Relaxed surfaces of Bi14MoO24 (P1)

Miller indices refer to the conventional cell with roughly a = 8.7 Å, b = 8.7 Å, c = 10.5 Å, alpha = 65.8°, beta = 65.7°, gamma = 89.7°. A slab's termination, or an adsorbate's site, needn't be the most stable one. Unless it was free, the lattice is the bulk crystal's, which may come from another functional.

A (-111) slab (42 Bi, 3 Mo and 72 O atoms), relaxed in r2SCAN with the first 43 atoms held:
117
Lattice="10.6286 0 0 0.1199 12.4322 0 0 0 29.3318" pbc="T T F"
O 8.996 3.294 11.9
Bi 3.678 6.196 11.975
Bi 7.317 7.351 12.327
O 2.104 10.218 12.324
Bi 0.809 8.488 12.869
O 6.202 5.713 12.981
Bi 4.256 9.826 13.05
O 6.149 11.968 13.077
O 9.023 0.546 13.329
O 9.115 6.77 13.345
Bi 8.145 11.089 13.373
O 2.945 8.012 13.549
Bi 1.275 12.019 13.46
O 1.534 2.198 13.647
O 6.68 2.586 13.805
O 1.772 5.086 13.812
Bi 5.023 1.147 13.924
O 6.605 8.738 13.869
O 10.497 10.225 13.896
O 3.37 11.766 14.166
Bi 8.709 2.441 14.321
Mo 1.725 3.585 14.74
Bi 5.863 4.849 14.98
O 0.734 8.019 15.116
Bi 9.553 6.193 15.372
O 4.202 9.482 15.377
O 7.878 4.752 15.521
O 8.099 10.986 15.463
O 3.175 3.396 15.742
O 1.187 11.744 15.702
O 0.309 3.679 15.796
Bi 2.821 7.762 15.77
O 5.468 0.543 15.932
O 5.586 6.745 15.999
Bi 6.542 8.648 15.964
Bi 10.471 9.888 16.14
O 8.566 7.845 16.222
O 8.342 1.639 16.344
Bi 3.276 11.27 16.346
O 2.048 9.493 16.934
Bi 7.358 12.395 17.008
Bi 0.249 1.117 17.361
O 5.665 3.985 17.357
Bi 3.817 1.139 7.445
O 8.99 4.052 7.45
Bi 7.857 2.221 8.002
O 2.921 11.941 8.018
O 9.042 9.485 8.109
Bi 0.503 3.742 8.246
O 2.378 5.669 8.236
O 5.579 0.755 8.441
Bi 4.368 4.9 8.37
Bi 8.082 5.719 8.514
O 5.512 6.67 8.548
O 9.924 1.881 8.655
O 3.022 2.527 8.832
O 6.792 3.952 8.885
Bi 1.41 7.37 9
O 3.04 8.759 8.998
O 10.266 5.542 9.22
Bi 5.104 8.64 9.302
Mo 9.016 9.86 9.79
Bi 2.322 11.087 9.866
O 7.714 1.745 10.139
O 9.488 11.554 10.128
O 0.685 3.387 10.39
O 4.332 4.708 10.443
O 7.37 9.603 10.43
Bi 6.023 12.357 10.428
O 4.324 10.962 10.531
O 10.124 8.723 10.619
O 8.076 5.505 10.677
Bi 9.865 1.432 10.784
O 1.89 0.56 10.922
Bi 2.896 2.432 10.963
O 1.849 6.762 10.972
Bi 6.819 3.607 11.205
O 4.932 1.585 11.261
O 4.817 7.881 11.276
Bi 10.199 5.084 11.409
Bi 4.403 2.263 17.87
O 9.719 5.773 18.01
O 9.822 11.916 18.047
Bi 7.805 3.68 18.068
O 2.129 0.591 18.297
Bi 1.072 4.882 18.394
O 2.127 6.751 18.354
Bi 4.771 5.878 18.541
O 6.575 1.802 18.627
O 4.667 11.09 18.633
O 10.424 8.788 18.75
O 10.3 2.595 18.878
O 3.363 3.933 18.941
Bi 8.732 7.411 18.872
O 7.371 10.151 18.909
O 5.208 8.225 19.06
O 6.915 5.558 19.162
Bi 1.802 8.661 19.399
Mo 5.698 9.901 19.479
Bi 9.643 11.101 20.011
O 4.374 1.773 20.113
O 1.086 11.002 20.233
Bi 2.721 12.393 20.26
O 7.848 3.353 20.423
O 0.935 4.796 20.519
O 4.724 5.458 20.676
O 9.135 0.626 20.799
Bi 6.549 1.595 20.79
O 9.051 6.589 20.859
Bi 10.267 2.4 20.963
O 1.631 1.641 21.067
Bi 3.537 3.569 21.085
O 5.597 10.223 21.167
Bi 6.803 5.093 21.299
O 1.208 7.824 21.259
O 5.656 3.271 21.865
Bi 0.175 6.222 21.879

A (112) slab (42 Bi, 3 Mo and 72 O atoms), relaxed in r2SCAN with the first 43 atoms held:
117
Lattice="10.6839 0 0 0.0274 12.4009 0 0 0 29.3025" pbc="T T F"
O 6.555 0.766 11.955
Bi 1.189 3.64 11.972
Bi 8.168 4.821 12.31
O 2.902 7.667 12.376
O 9.249 3.155 12.984
Bi 4.177 5.895 12.963
O 9.419 9.381 13.019
Bi 0.723 7.248 13.099
O 6.408 4.301 13.392
Bi 7.427 8.519 13.364
O 6.423 10.413 13.376
O 1.225 1.075 13.459
Bi 3.704 9.41 13.527
O 1.994 5.438 13.605
O 8.742 0.016 13.702
O 3.947 0.308 13.687
O 8.916 6.214 13.83
O 5.083 7.69 13.915
Bi 10.434 10.984 13.917
O 1.578 9.179 14.189
Bi 6.749 12.321 14.315
Mo 2.604 1.041 14.566
Bi 9.637 2.322 14.976
O 2.98 2.701 15.061
O 4.21 5.462 15.206
Bi 5.966 3.642 15.412
O 0.705 6.943 15.388
O 7.552 8.424 15.437
O 7.636 2.211 15.554
O 3.73 9.169 15.748
Bi 2.087 5.158 15.812
O 10.008 4.199 15.948
Bi 9.006 6.104 15.929
O 10.004 10.368 15.944
O 2.182 0.048 15.977
O 6.987 5.255 16.257
Bi 5.063 7.308 16.292
O 7.145 11.503 16.338
Bi 1.628 8.691 16.359
O 2.902 6.957 16.975
Bi 8.22 9.83 16.992
Bi 4.515 11.012 17.33
O 9.906 1.457 17.396
Bi 1.043 10.972 7.433
O 6.557 1.496 7.475
O 2.053 9.351 8.046
Bi 7.745 12.068 8.043
Bi 4.442 1.178 8.228
O 2.522 3.127 8.233
O 6.411 6.864 8.172
Bi 0.527 2.359 8.375
Bi 7.484 3.157 8.541
O 9.971 10.625 8.454
O 10.052 4.124 8.574
O 5.643 11.71 8.652
O 1.831 12.384 8.792
O 8.773 1.409 8.893
Bi 3.5 4.791 9.041
O 1.87 6.166 9.023
O 5.271 2.98 9.23
Bi 10.493 6.084 9.314
Mo 6.536 7.272 9.841
Bi 2.663 8.507 9.893
O 6.037 8.959 10.18
O 7.831 11.605 10.178
O 4.25 0.829 10.376
O 0.609 2.164 10.449
O 8.218 7.064 10.393
Bi 9.648 9.765 10.449
O 0.666 8.396 10.579
O 7.437 2.943 10.702
O 5.528 6.112 10.76
Bi 5.644 11.282 10.783
O 3.035 10.407 10.906
Bi 1.966 12.279 10.925
O 3.055 4.171 11.017
Bi 8.701 1.038 11.298
O 0.052 5.311 11.288
O 10.646 11.414 11.289
Bi 5.324 2.499 11.401
Bi 0.481 12.061 17.913
O 5.772 3.221 17.994
O 5.654 9.349 18.02
Bi 7.76 1.124 18.069
Bi 3.765 2.335 18.343
O 2.702 10.471 18.349
O 2.741 4.202 18.385
Bi 0.09 3.334 18.538
O 5.093 6.228 18.694
O 0.211 8.557 18.722
O 8.956 11.666 18.663
O 8.193 7.537 18.791
O 5.138 0.065 18.852
O 1.535 1.36 18.933
Bi 6.796 4.831 18.867
O 10.399 5.679 19.082
O 8.618 3.036 19.156
Bi 3.096 6.124 19.404
Mo 9.832 7.337 19.476
Bi 5.948 8.561 19.981
O 0.49 11.631 20.155
O 3.89 8.429 20.289
Bi 2.266 9.829 20.315
O 7.661 0.834 20.439
O 3.908 2.244 20.455
O 0.13 2.898 20.658
O 6.46 3.985 20.85
O 6.365 10.501 20.762
Bi 8.982 11.472 20.816
Bi 5.236 12.279 20.93
Bi 1.316 1.032 21.087
O 3.25 11.506 21.103
O 3.723 5.276 21.247
O 9.78 7.638 21.171
Bi 8.724 2.563 21.298
Bi 4.695 3.631 21.846
O 9.866 0.745 21.874

A (1-11) slab (42 Bi, 3 Mo and 72 O atoms), relaxed in r2SCAN with the first 43 atoms held:
117
Lattice="10.6218 0 0 0.0783 12.4325 0 0 0 29.3627" pbc="T T F"
O 4.042 9.564 11.935
Bi 9.32 0.059 11.999
Bi 5.655 1.226 12.327
O 0.411 4.089 12.386
Bi 1.679 2.354 12.966
O 6.851 12.05 13.025
Bi 8.897 3.765 13.08
O 6.939 5.796 13.102
O 3.892 0.638 13.394
Bi 4.933 4.942 13.426
O 3.886 6.841 13.47
O 9.43 9.991 13.47
O 10.146 1.897 13.616
Bi 1.279 5.891 13.563
O 6.236 8.829 13.74
O 6.301 2.677 13.846
Bi 7.92 7.438 13.935
O 2.615 4.09 14.004
O 1.231 8.506 13.959
O 9.747 5.629 14.197
O 1.16 11.397 14.21
Bi 4.23 8.751 14.348
Mo 0.261 9.902 14.475
Bi 7.204 11.189 15.019
O 1.714 1.897 15.212
Bi 3.434 0.078 15.421
O 8.847 3.392 15.427
O 5.063 4.863 15.508
O 5.208 11.098 15.643
Bi 10.191 1.66 15.805
O 1.277 5.659 15.777
O 7.493 0.653 15.934
Bi 6.458 2.551 15.935
O 7.527 6.877 15.969
O 4.421 1.758 16.239
O 10.394 9.73 16.171
Bi 2.611 3.719 16.279
Bi 9.801 5.175 16.387
O 4.628 7.965 16.356
O 0.387 3.389 16.972
Bi 5.743 6.316 17.036
Bi 2.078 7.483 17.363
O 7.456 10.346 17.423
Bi 9.182 7.378 7.44
O 4.082 10.351 7.487
Bi 5.217 8.516 8.04
O 10.209 5.773 8.06
O 4.072 3.257 8.178
Bi 1.952 10.056 8.249
O 0.093 11.979 8.254
Bi 8.719 11.21 8.396
O 7.432 7.007 8.461
O 7.483 0.544 8.604
Bi 5.01 12.006 8.568
O 3.123 8.169 8.658
O 9.944 8.818 8.789
O 6.29 10.238 8.919
Bi 0.991 1.228 9.049
O 9.979 2.599 9.028
Bi 7.923 2.5 9.34
O 2.811 11.828 9.251
Mo 4.061 3.71 9.84
Bi 0.191 4.933 9.912
O 3.524 5.398 10.097
O 5.319 8.034 10.172
O 1.745 9.679 10.4
O 5.706 3.538 10.511
Bi 7.097 6.199 10.458
O 8.817 11.007 10.469
O 8.822 4.855 10.632
O 2.996 2.569 10.714
O 4.977 11.783 10.729
Bi 3.105 7.719 10.768
O 0.568 6.854 10.876
Bi 10.092 8.716 10.918
O 0.561 0.616 11.021
O 8.178 1.73 11.305
O 8.069 7.869 11.288
Bi 6.207 9.842 11.29
Bi 2.863 11.369 11.44
Bi 8.69 8.605 17.932
O 3.235 5.855 18.06
Bi 5.313 10.057 18.092
O 3.374 12.087 18.087
O 0.254 6.917 18.358
Bi 1.352 11.218 18.427
O 0.205 0.647 18.495
Bi 8.355 12.236 18.63
O 8.425 4.96 18.726
O 6.501 8.154 18.663
O 2.597 2.656 18.752
O 5.703 3.996 18.754
Bi 4.298 1.286 18.923
O 2.678 8.947 18.899
O 9.749 10.274 19.021
O 7.862 2.116 19.243
O 6.173 11.894 19.22
Bi 0.604 2.581 19.453
Mo 7.313 3.805 19.507
Bi 3.494 5.037 20.012
O 8.691 8.122 20.158
O 1.441 4.915 20.324
Bi 10.43 6.3 20.331
O 5.202 9.695 20.477
O 1.51 11.125 20.542
O 8.358 11.786 20.742
O 3.915 6.973 20.795
Bi 6.496 7.933 20.817
O 3.959 0.495 20.916
Bi 2.779 8.751 20.976
O 0.787 7.975 21.13
O 7.193 4.218 21.176
Bi 9.535 9.894 21.158
O 1.186 1.737 21.31
Bi 6.266 11.419 21.356
Bi 2.197 0.115 21.912
O 7.405 9.598 21.911

A (110) slab (42 Bi, 3 Mo and 72 O atoms), relaxed in r2SCAN with the first 43 atoms held:
117
Lattice="10.5848 0 0 -0.0141 12.4009 0 0 0 29.4101" pbc="T T F"
O 2.731 0.753 11.908
Bi 8.019 3.653 11.986
Bi 1.026 4.79 12.357
O 6.313 7.697 12.358
Bi 5.125 5.898 12.912
O 10.44 3.184 13.031
Bi 8.561 7.317 13.128
O 10.351 9.358 13.169
O 5.75 0.312 13.347
O 2.814 4.175 13.405
Bi 1.779 8.528 13.43
O 2.815 10.407 13.389
Bi 5.505 9.413 13.547
O 7.265 5.468 13.59
O 0.471 0.016 13.759
O 0.292 6.219 13.871
O 4.162 7.667 13.939
Bi 9.366 11.021 13.984
O 7.62 9.174 14.225
Bi 2.477 12.31 14.338
O 6.743 2.704 14.704
Mo 6.157 1.042 14.901
Bi 10.139 2.317 15.028
O 5.045 5.436 15.185
Bi 3.244 3.634 15.428
O 8.526 6.961 15.394
O 1.695 8.413 15.511
O 1.56 2.224 15.567
O 7.364 0.049 15.746
Bi 7.168 5.159 15.795
O 5.46 9.178 15.772
O 4.671 1.071 15.859
O 9.829 4.208 15.989
Bi 0.234 6.119 15.981
O 9.836 10.497 15.995
O 2.28 5.303 16.244
Bi 4.158 7.243 16.234
Bi 7.535 8.691 16.411
O 2.15 11.456 16.355
O 6.325 6.94 16.975
Bi 1.028 9.839 17.053
O 9.921 1.483 17.425
Bi 4.62 10.977 17.424
Bi 8.169 10.982 7.44
O 2.719 1.53 7.458
O 7.122 9.379 8.028
Bi 1.582 12.097 8.002
Bi 4.857 1.218 8.229
O 2.634 6.804 8.188
O 6.7 3.138 8.258
Bi 8.699 2.374 8.369
O 9.927 10.58 8.446
Bi 1.803 3.191 8.549
O 9.845 4.148 8.547
O 3.653 11.742 8.64
O 7.405 0.003 8.8
O 0.522 1.417 8.899
Bi 5.725 4.833 9.027
O 7.362 6.203 9.004
O 3.989 2.989 9.249
Bi 9.418 6.099 9.323
Mo 2.674 7.277 9.845
Bi 6.562 8.524 9.892
O 3.163 8.982 10.07
O 1.454 11.616 10.137
O 5.049 0.838 10.367
O 8.652 2.191 10.443
Bi 10.262 9.798 10.438
O 1.047 7.061 10.547
O 8.561 8.433 10.552
O 1.816 2.978 10.717
O 3.798 6.176 10.698
Bi 3.641 11.294 10.766
O 6.201 10.448 10.887
Bi 7.241 12.309 10.939
O 6.174 4.263 11.007
Bi 0.553 1.008 11.233
O 9.163 5.296 11.287
O 9.306 11.472 11.255
Bi 3.914 2.511 11.427
Bi 8.733 12.069 17.941
O 3.373 3.193 18.093
O 3.436 9.348 18.112
Bi 1.51 1.178 18.152
O 6.451 4.188 18.447
O 6.49 10.42 18.393
Bi 5.373 2.325 18.477
Bi 9.022 3.318 18.638
O 4.107 6.201 18.749
O 0.317 11.677 18.707
O 1.037 7.542 18.825
O 8.905 8.514 18.757
Bi 2.398 4.852 18.932
O 4.033 0.061 18.95
O 7.653 1.364 19.012
O 0.614 3.005 19.242
O 9.456 5.668 19.246
Bi 6.106 6.118 19.443
Mo 10 7.347 19.55
Bi 3.239 8.53 20.068
O 8.696 11.61 20.213
O 5.301 8.42 20.32
Bi 6.944 9.805 20.354
O 1.588 0.834 20.498
O 5.229 2.251 20.6
O 9.012 2.893 20.756
O 2.736 4.084 20.927
O 2.85 10.476 20.859
Bi 0.284 11.455 20.869
Bi 3.973 12.259 21.033
O 5.97 11.502 21.14
Bi 7.84 0.987 21.163
O 10.083 7.739 21.227
O 5.526 5.288 21.309
Bi 0.507 2.551 21.384
O 9.979 0.724 21.949
Bi 4.486 3.7 21.947
